Relaxed crystal structures

Ba2MnI6 (P21/c), relaxed in r2SCAN+U+rVV10:
{"group": "P2_1/c", "cell": {"a": 7.507, "b": 8.805, "c": 13.117, "beta": 124.05}, "sites": [["Ba", "4e", 0.29, 0.1099, 0.7448], ["Mn", "2a", 0, 0, 0], ["I", "4e", 0.1512, 0.019, 0.2542], ["I", "4e", 0.2126, 0.6971, 0.0503], ["I", "4e", 0.3781, 0.1701, 0.0506]]}

Ba16CdMn7I48 (P-1), relaxed in r2SCAN+U+rVV10:
{"group": "P-1", "cell": {"a": 15.017, "b": 15.805, "c": 15.815, "alpha": 67.81, "beta": 62.28, "gamma": 62.32}, "sites": [["Ba", "2i", 0.1448, 0.183, 0.5711], ["Ba", "2i", 0.1453, 0.5725, 0.6827], ["Ba", "2i", 0.1446, 0.6825, 0.0733], ["Ba", "2i", 0.1461, 0.0724, 0.1831], ["Ba", "2i", 0.3546, 0.3174, 0.9272], ["Ba", "2i", 0.3553, 0.4272, 0.3174], ["Ba", "2i", 0.3548, 0.8171, 0.4278], ["Ba", "2i", 0.3548, 0.9276, 0.8174], ["Cd", "1a", 0, 0, 0], ["Mn", "1b", 0, 0, 0.5], ["Mn", "1c", 0, 0.5, 0], ["Mn", "1d", 0.5, 0, 0], ["Mn", "1e", 0.5, 0.5, 0], ["Mn", "1f", 0.5, 0, 0.5], ["Mn", "1g", 0, 0.5, 0.5], ["Mn", "1h", 0.5, 0.5, 0.5], ["I", "2i", 0.0753, 0.3639, 0.3818], ["I", "2i", 0.0757, 0.3827, 0.8634], ["I", "2i", 0.0758, 0.8825, 0.3635], ["I", "2i", 0.0766, 0.8608, 0.8805], ["I", "2i", 0.1061, 0.3234, 0.1262], ["I", "2i", 0.1059, 0.8235, 0.6261], ["I", "2i", 0.1067, 0.626, 0.3239], ["I", "2i", 0.1084, 0.1298, 0.8193], ["I", "2i", 0.1894, 0.0595, 0.3898], ["I", "2i", 0.1891, 0.3895, 0.5595], ["I", "2i", 0.1892, 0.5595, 0.8899], ["I", "2i", 0.1934, 0.8864, 0.0614], ["I", "2i", 0.3106, 0.11, 0.9407], ["I", "2i", 0.3108, 0.4405, 0.1104], ["I", "2i", 0.3111, 0.61, 0.4404], ["I", "2i", 0.3107, 0.9407, 0.6103], ["I", "2i", 0.3941, 0.1767, 0.3735], ["I", "2i", 0.3937, 0.3737, 0.6763], ["I", "2i", 0.3937, 0.6766, 0.8742], ["I", "2i", 0.3946, 0.8736, 0.1771], ["I", "2i", 0.4241, 0.6366, 0.6178], ["I", "2i", 0.4255, 0.1172, 0.6365], ["I", "2i", 0.4246, 0.1369, 0.1172], ["I", "2i", 0.4256, 0.6169, 0.1369]]}

Ba16Mn7SnI48 (P-1), relaxed in r2SCAN+U+rVV10:
{"group": "P-1", "cell": {"a": 15.023, "b": 15.835, "c": 15.848, "alpha": 67.9, "beta": 62.24, "gamma": 62.45}, "sites": [["Ba", "2i", 0.1443, 0.0727, 0.1826], ["Ba", "2i", 0.1436, 0.5732, 0.6832], ["Ba", "2i", 0.1453, 0.6834, 0.0717], ["Ba", "2i", 0.1457, 0.1841, 0.5731], ["Ba", "2i", 0.3542, 0.4274, 0.3165], ["Ba", "2i", 0.3543, 0.8198, 0.4265], ["Ba", "2i", 0.3538, 0.9278, 0.8171], ["Ba", "2i", 0.3553, 0.3163, 0.9316], ["Mn", "1a", 0, 0, 0], ["Mn", "1b", 0, 0, 0.5], ["Mn", "1c", 0, 0.5, 0], ["Mn", "1d", 0.5, 0, 0], ["Mn", "1e", 0.5, 0.5, 0], ["Mn", "1f", 0.5, 0, 0.5], ["Mn", "1g", 0, 0.5, 0.5], ["Sn", "1h", 0.5, 0.5, 0.5], ["I", "2i", 0.072, 0.8849, 0.3625], ["I", "2i", 0.0729, 0.3838, 0.8637], ["I", "2i", 0.0757, 0.3629, 0.3834], ["I", "2i", 0.0769, 0.8635, 0.8818], ["I", "2i", 0.1041, 0.6261, 0.3221], ["I", "2i", 0.1052, 0.323, 0.1267], ["I", "2i", 0.1062, 0.1265, 0.8242], ["I", "2i", 0.106, 0.8236, 0.6252], ["I", "2i", 0.1885, 0.8907, 0.0594], ["I", "2i", 0.1889, 0.0601, 0.389], ["I", "2i", 0.1899, 0.3915, 0.5586], ["I", "2i", 0.19, 0.5583, 0.8897], ["I", "2i", 0.2983, 0.6204, 0.4362], ["I", "2i", 0.3094, 0.9435, 0.6094], ["I", "2i", 0.3097, 0.4413, 0.1104], ["I", "2i", 0.311, 0.1107, 0.941], ["I", "2i", 0.3891, 0.3665, 0.686], ["I", "2i", 0.3928, 0.8744, 0.1758], ["I", "2i", 0.3948, 0.1767, 0.3738], ["I", "2i", 0.3946, 0.6768, 0.8768], ["I", "2i", 0.4194, 0.6505, 0.6241], ["I", "2i", 0.4246, 0.1169, 0.6366], ["I", "2i", 0.425, 0.6164, 0.1374], ["I", "2i", 0.4256, 0.1352, 0.1188]]}

Ba16BeMn7I48 (P-1), relaxed in r2SCAN+U+rVV10:
{"group": "P-1", "cell": {"a": 15.01, "b": 15.748, "c": 15.77, "alpha": 67.87, "beta": 62.21, "gamma": 62.4}, "sites": [["Ba", "2i", 0.1443, 0.0744, 0.6835], ["Ba", "2i", 0.1442, 0.6827, 0.5737], ["Ba", "2i", 0.1446, 0.1817, 0.0711], ["Ba", "2i", 0.1448, 0.5741, 0.1826], ["Ba", "2i", 0.3531, 0.8181, 0.9292], ["Ba", "2i", 0.3543, 0.4272, 0.8179], ["Ba", "2i", 0.3553, 0.3177, 0.4264], ["Ba", "2i", 0.3551, 0.9276, 0.3185], ["Be", "1a", 0, 0, 0], ["Mn", "1b", 0, 0, 0.5], ["Mn", "1c", 0, 0.5, 0], ["Mn", "1d", 0.5, 0, 0], ["Mn", "1e", 0.5, 0.5, 0], ["Mn", "1f", 0.5, 0, 0.5], ["Mn", "1g", 0, 0.5, 0.5], ["Mn", "1h", 0.5, 0.5, 0.5], ["I", "2i", 0.0687, 0.8934, 0.8795], ["I", "2i", 0.0764, 0.3821, 0.3628], ["I", "2i", 0.0757, 0.8627, 0.3831], ["I", "2i", 0.0773, 0.3648, 0.8802], ["I", "2i", 0.1052, 0.8243, 0.1274], ["I", "2i", 0.1064, 0.6308, 0.8245], ["I", "2i", 0.1071, 0.126, 0.3225], ["I", "2i", 0.1066, 0.3242, 0.6257], ["I", "2i", 0.1818, 0.0578, 0.895], ["I", "2i", 0.1879, 0.3894, 0.0604], ["I", "2i", 0.1877, 0.8899, 0.5628], ["I", "2i", 0.189, 0.5602, 0.39], ["I", "2i", 0.3112, 0.11, 0.4401], ["I", "2i", 0.3106, 0.4405, 0.6106], ["I", "2i", 0.3109, 0.6107, 0.94], ["I", "2i", 0.3111, 0.9397, 0.1114], ["I", "2i", 0.3929, 0.1759, 0.8736], ["I", "2i", 0.3934, 0.3739, 0.1759], ["I", "2i", 0.3926, 0.8739, 0.6777], ["I", "2i", 0.3937, 0.6769, 0.3743], ["I", "2i", 0.4229, 0.1371, 0.6181], ["I", "2i", 0.4248, 0.1179, 0.1366], ["I", "2i", 0.4246, 0.6175, 0.6371], ["I", "2i", 0.4246, 0.6366, 0.1183]]}

Ba16HgMn7I48 (P-1), relaxed in r2SCAN+U+rVV10:
{"group": "P-1", "cell": {"a": 15.023, "b": 15.793, "c": 15.818, "alpha": 67.97, "beta": 62.27, "gamma": 62.33}, "sites": [["Ba", "2i", 0.1437, 0.6833, 0.075], ["Ba", "2i", 0.1447, 0.1837, 0.5697], ["Ba", "2i", 0.1453, 0.5727, 0.6829], ["Ba", "2i", 0.1482, 0.0707, 0.1835], ["Ba", "2i", 0.3531, 0.9291, 0.8182], ["Ba", "2i", 0.3537, 0.3179, 0.9271], ["Ba", "2i", 0.3545, 0.8169, 0.4288], ["Ba", "2i", 0.3557, 0.4266, 0.3173], ["Hg", "1a", 0, 0, 0], ["Mn", "1b", 0, 0, 0.5], ["Mn", "1c", 0, 0.5, 0], ["Mn", "1d", 0.5, 0, 0], ["Mn", "1e", 0.5, 0.5, 0], ["Mn", "1f", 0.5, 0, 0.5], ["Mn", "1g", 0, 0.5, 0.5], ["Mn", "1h", 0.5, 0.5, 0.5], ["I", "2i", 0.0755, 0.3642, 0.3808], ["I", "2i", 0.076, 0.3832, 0.8633], ["I", "2i", 0.0758, 0.8633, 0.881], ["I", "2i", 0.077, 0.8815, 0.3644], ["I", "2i", 0.1051, 0.824, 0.6279], ["I", "2i", 0.1061, 0.3228, 0.126], ["I", "2i", 0.1072, 0.6255, 0.3248], ["I", "2i", 0.1098, 0.1341, 0.8146], ["I", "2i", 0.189, 0.3896, 0.5592], ["I", "2i", 0.1887, 0.5607, 0.8902], ["I", "2i", 0.1896, 0.0593, 0.3901], ["I", "2i", 0.1975, 0.8834, 0.0636], ["I", "2i", 0.31, 0.1098, 0.9411], ["I", "2i", 0.3104, 0.4412, 0.1103], ["I", "2i", 0.3103, 0.9413, 0.6105], ["I", "2i", 0.3111, 0.6098, 0.441], ["I", "2i", 0.3932, 0.6774, 0.8751], ["I", "2i", 0.3937, 0.3741, 0.6762], ["I", "2i", 0.3949, 0.1763, 0.3732], ["I", "2i", 0.3962, 0.8733, 0.1778], ["I", "2i", 0.4238, 0.6368, 0.6182], ["I", "2i", 0.4249, 0.1374, 0.1165], ["I", "2i", 0.4266, 0.117, 0.6364], ["I", "2i", 0.4269, 0.6157, 0.1378]]}

Ba16PbMn7I48 (P-1), relaxed in r2SCAN+U+rVV10:
{"group": "P-1", "cell": {"a": 15.028, "b": 15.846, "c": 15.858, "alpha": 67.91, "beta": 62.22, "gamma": 62.47}, "sites": [["Ba", "2i", 0.1446, 0.184, 0.5676], ["Ba", "2i", 0.1462, 0.0727, 0.1837], ["Ba", "2i", 0.1465, 0.572, 0.683], ["Ba", "2i", 0.1458, 0.6798, 0.0737], ["Ba", "2i", 0.3541, 0.3157, 0.9269], ["Ba", "2i", 0.3546, 0.8164, 0.4286], ["Ba", "2i", 0.3559, 0.4273, 0.3174], ["Ba", "2i", 0.357, 0.9267, 0.8165], ["Pb", "1a", 0, 0, 0], ["Mn", "1b", 0, 0, 0.5], ["Mn", "1c", 0, 0.5, 0], ["Mn", "1d", 0.5, 0, 0], ["Mn", "1e", 0.5, 0.5, 0], ["Mn", "1f", 0.5, 0, 0.5], ["Mn", "1g", 0, 0.5, 0.5], ["Mn", "1h", 0.5, 0.5, 0.5], ["I", "2i", 0.0741, 0.3651, 0.381], ["I", "2i", 0.0753, 0.3833, 0.8634], ["I", "2i", 0.0749, 0.884, 0.3623], ["I", "2i", 0.081, 0.847, 0.8751], ["I", "2i", 0.1051, 0.3233, 0.1262], ["I", "2i", 0.1051, 0.8232, 0.6226], ["I", "2i", 0.1074, 0.6254, 0.3244], ["I", "2i", 0.1123, 0.1352, 0.8119], ["I", "2i", 0.1889, 0.3892, 0.5589], ["I", "2i", 0.1905, 0.0585, 0.3898], ["I", "2i", 0.1909, 0.5558, 0.8908], ["I", "2i", 0.2044, 0.8777, 0.0641], ["I", "2i", 0.31, 0.1081, 0.9415], ["I", "2i", 0.3097, 0.9421, 0.6105], ["I", "2i", 0.3111, 0.4399, 0.1111], ["I", "2i", 0.3116, 0.6091, 0.4407], ["I", "2i", 0.3938, 0.3734, 0.6756], ["I", "2i", 0.3941, 0.6763, 0.875], ["I", "2i", 0.3949, 0.1772, 0.3733], ["I", "2i", 0.3964, 0.874, 0.1781], ["I", "2i", 0.4228, 0.6364, 0.6184], ["I", "2i", 0.4241, 0.1372, 0.1165], ["I", "2i", 0.4279, 0.1158, 0.6361], ["I", "2i", 0.429, 0.6145, 0.1376]]}

Ba15SrMn8I48 (P1), relaxed in r2SCAN+U+rVV10:
{"group": "P1", "cell": {"a": 15.77, "b": 15.008, "c": 15.788, "alpha": 62.23, "beta": 112.39, "gamma": 117.72}, "sites": [["Sr", "1a", 0.6837, 0.3575, 0.4287], ["Ba", "1a", 0.3173, 0.6452, 0.5726], ["Ba", "1a", 0.9259, 0.1449, 0.6806], ["Ba", "1a", 0.0721, 0.8543, 0.3172], ["Ba", "1a", 0.1826, 0.8557, 0.9277], ["Ba", "1a", 0.8179, 0.1454, 0.0727], ["Ba", "1a", 0.4277, 0.6432, 0.183], ["Ba", "1a", 0.5725, 0.3536, 0.8179], ["Ba", "1a", 0.1823, 0.3545, 0.9267], ["Ba", "1a", 0.818, 0.645, 0.0734], ["Ba", "1a", 0.4285, 0.1466, 0.1841], ["Ba", "1a", 0.5723, 0.8562, 0.8172], ["Ba", "1a", 0.6824, 0.854, 0.4279], ["Ba", "1a", 0.3175, 0.1455, 0.5731], ["Ba", "1a", 0.927, 0.6454, 0.6821], ["Ba", "1a", 0.0712, 0.3559, 0.3168], ["Mn", "1a", -0.0004, 0.0007, -0.0011], ["Mn", "1a", -0.0031, 0.5003, 0.4982], ["Mn", "1a", 0.4994, 0.4974, 0.5006], ["Mn", "1a", 0.5, -0.0004, 0.0014], ["Mn", "1a", 0.5021, 0.0015, 0.5001], ["Mn", "1a", 0.5012, 0.4988, 0.0023], ["Mn", "1a", 0.0002, 0.5001, -0.0005], ["Mn", "1a", 0.0002, -0.0003, 0.4994], ["I", "1a", 0.8811, 0.424, 0.1351], ["I", "1a", 0.1179, 0.5755, 0.8631], ["I", "1a", 0.135, 0.5761, 0.3818], ["I", "1a", 0.8567, 0.4261, 0.6117], ["I", "1a", 0.3237, 0.8955, 0.3741], ["I", "1a", 0.6767, 0.1112, 0.6227], ["I", "1a", 0.8713, 0.6066, 0.3228], ["I", "1a", 0.1233, 0.3939, 0.6751], ["I", "1a", 0.0601, 0.8116, 0.1099], ["I", "1a", 0.9391, 0.1896, 0.888], ["I", "1a", 0.1095, 0.6886, 0.5599], ["I", "1a", 0.8826, 0.3116, 0.4377], ["I", "1a", 0.3824, 0.9255, 0.6356], ["I", "1a", 0.6169, 0.0718, 0.3628], ["I", "1a", 0.6362, 0.076, 0.8826], ["I", "1a", 0.3637, 0.9253, 0.1184], ["I", "1a", 0.8237, 0.3938, 0.8727], ["I", "1a", 0.1768, 0.6065, 0.1264], ["I", "1a", 0.3731, 0.106, 0.8241], ["I", "1a", 0.6265, 0.8921, 0.1774], ["I", "1a", 0.56, 0.3097, 0.6118], ["I", "1a", 0.4404, 0.6874, 0.3897], ["I", "1a", 0.6111, 0.189, 0.0611], ["I", "1a", 0.3894, 0.8107, 0.9407], ["I", "1a", 0.3812, 0.4234, 0.6368], ["I", "1a", 0.616, 0.5665, 0.3644], ["I", "1a", 0.6373, 0.5725, 0.8851], ["I", "1a", 0.3636, 0.4225, 0.1185], ["I", "1a", 0.8227, 0.8937, 0.8725], ["I", "1a", 0.1763, 0.1063, 0.126], ["I", "1a", 0.3743, 0.6059, 0.8238], ["I", "1a", 0.6296, 0.3935, 0.1846], ["I", "1a", 0.5605, 0.811, 0.6117], ["I", "1a", 0.4491, 0.1951, 0.3916], ["I", "1a", 0.6104, 0.6887, 0.0597], ["I", "1a", 0.3905, 0.3106, 0.9413], ["I", "1a", 0.8818, 0.9246, 0.1354], ["I", "1a", 0.1174, 0.0768, 0.8625], ["I", "1a", 0.1378, 0.0748, 0.3827], ["I", "1a", 0.8638, 0.9232, 0.618], ["I", "1a", 0.3218, 0.3924, 0.3734], ["I", "1a", 0.6757, 0.6054, 0.626], ["I", "1a", 0.874, 0.1065, 0.3235], ["I", "1a", 0.1268, 0.894, 0.6767], ["I", "1a", 0.0605, 0.3111, 0.1106], ["I", "1a", 0.9401, 0.6891, 0.8893], ["I", "1a", 0.1087, 0.1894, 0.5588], ["I", "1a", 0.889, 0.8108, 0.4392]]}

Ba16CaMn7I48 (P-1), relaxed in r2SCAN+U+rVV10:
{"group": "P-1", "cell": {"a": 15.029, "b": 15.828, "c": 15.834, "alpha": 67.86, "beta": 62.27, "gamma": 62.43}, "sites": [["Ba", "2i", 0.1447, 0.1834, 0.5695], ["Ba", "2i", 0.1457, 0.0727, 0.1831], ["Ba", "2i", 0.1459, 0.5722, 0.6828], ["Ba", "2i", 0.146, 0.6798, 0.0734], ["Ba", "2i", 0.3546, 0.3162, 0.927], ["Ba", "2i", 0.3546, 0.8168, 0.4281], ["Ba", "2i", 0.3557, 0.4274, 0.3175], ["Ba", "2i", 0.3575, 0.9267, 0.8163], ["Ca", "1a", 0, 0, 0], ["Mn", "1b", 0, 0, 0.5], ["Mn", "1c", 0, 0.5, 0], ["Mn", "1d", 0.5, 0, 0], ["Mn", "1e", 0.5, 0.5, 0], ["Mn", "1f", 0.5, 0, 0.5], ["Mn", "1g", 0, 0.5, 0.5], ["Mn", "1h", 0.5, 0.5, 0.5], ["I", "2i", 0.0745, 0.3645, 0.3816], ["I", "2i", 0.0753, 0.3829, 0.8634], ["I", "2i", 0.075, 0.8835, 0.3625], ["I", "2i", 0.0787, 0.8523, 0.8784], ["I", "2i", 0.1054, 0.3234, 0.1261], ["I", "2i", 0.1056, 0.8233, 0.6237], ["I", "2i", 0.107, 0.6257, 0.324], ["I", "2i", 0.11, 0.131, 0.8162], ["I", "2i", 0.1889, 0.3894, 0.5592], ["I", "2i", 0.1899, 0.059, 0.3897], ["I", "2i", 0.1903, 0.5569, 0.8904], ["I", "2i", 0.1989, 0.8821, 0.0616], ["I", "2i", 0.3102, 0.9414, 0.6105], ["I", "2i", 0.3106, 0.1088, 0.9408], ["I", "2i", 0.3114, 0.4395, 0.111], ["I", "2i", 0.3114, 0.6095, 0.4405], ["I", "2i", 0.3942, 0.177, 0.3736], ["I", "2i", 0.3938, 0.3735, 0.6759], ["I", "2i", 0.3939, 0.6763, 0.8745], ["I", "2i", 0.3953, 0.8739, 0.1775], ["I", "2i", 0.4234, 0.6365, 0.6181], ["I", "2i", 0.4237, 0.137, 0.117], ["I", "2i", 0.4268, 0.1166, 0.6361], ["I", "2i", 0.4273, 0.6156, 0.1372]]}

Ba16MgMn7I48 (P-1), relaxed in r2SCAN+U+rVV10:
{"group": "P-1", "cell": {"a": 15.017, "b": 15.798, "c": 15.8, "alpha": 67.73, "beta": 62.31, "gamma": 62.3}, "sites": [["Ba", "2i", 0.1452, 0.0727, 0.6821], ["Ba", "2i", 0.1449, 0.1824, 0.0727], ["Ba", "2i", 0.1449, 0.5727, 0.1825], ["Ba", "2i", 0.145, 0.6825, 0.5727], ["Ba", "2i", 0.355, 0.3175, 0.4273], ["Ba", "2i", 0.3549, 0.4273, 0.8175], ["Ba", "2i", 0.355, 0.9273, 0.3174], ["Ba", "2i", 0.3555, 0.8172, 0.9272], ["Mg", "1a", 0, 0, 0], ["Mn", "1b", 0, 0, 0.5], ["Mn", "1c", 0, 0.5, 0], ["Mn", "1d", 0.5, 0, 0], ["Mn", "1e", 0.5, 0.5, 0], ["Mn", "1f", 0.5, 0, 0.5], ["Mn", "1g", 0, 0.5, 0.5], ["Mn", "1h", 0.5, 0.5, 0.5], ["I", "2i", 0.0755, 0.3825, 0.3634], ["I", "2i", 0.0756, 0.3633, 0.8824], ["I", "2i", 0.0755, 0.8634, 0.3824], ["I", "2i", 0.0755, 0.8826, 0.8629], ["I", "2i", 0.1063, 0.1263, 0.3234], ["I", "2i", 0.1064, 0.3234, 0.6263], ["I", "2i", 0.1064, 0.6262, 0.8234], ["I", "2i", 0.1066, 0.8234, 0.1262], ["I", "2i", 0.1892, 0.0595, 0.8896], ["I", "2i", 0.189, 0.3896, 0.0598], ["I", "2i", 0.189, 0.5598, 0.3896], ["I", "2i", 0.1891, 0.8897, 0.5597], ["I", "2i", 0.3111, 0.1104, 0.44], ["I", "2i", 0.311, 0.4402, 0.6103], ["I", "2i", 0.311, 0.6103, 0.9402], ["I", "2i", 0.3111, 0.9401, 0.1103], ["I", "2i", 0.3936, 0.1765, 0.8737], ["I", "2i", 0.3935, 0.3738, 0.1766], ["I", "2i", 0.3937, 0.6765, 0.3737], ["I", "2i", 0.3937, 0.8737, 0.6765], ["I", "2i", 0.4242, 0.1177, 0.1366], ["I", "2i", 0.4244, 0.1366, 0.6176], ["I", "2i", 0.4244, 0.6176, 0.6366], ["I", "2i", 0.4246, 0.6365, 0.1176]]}
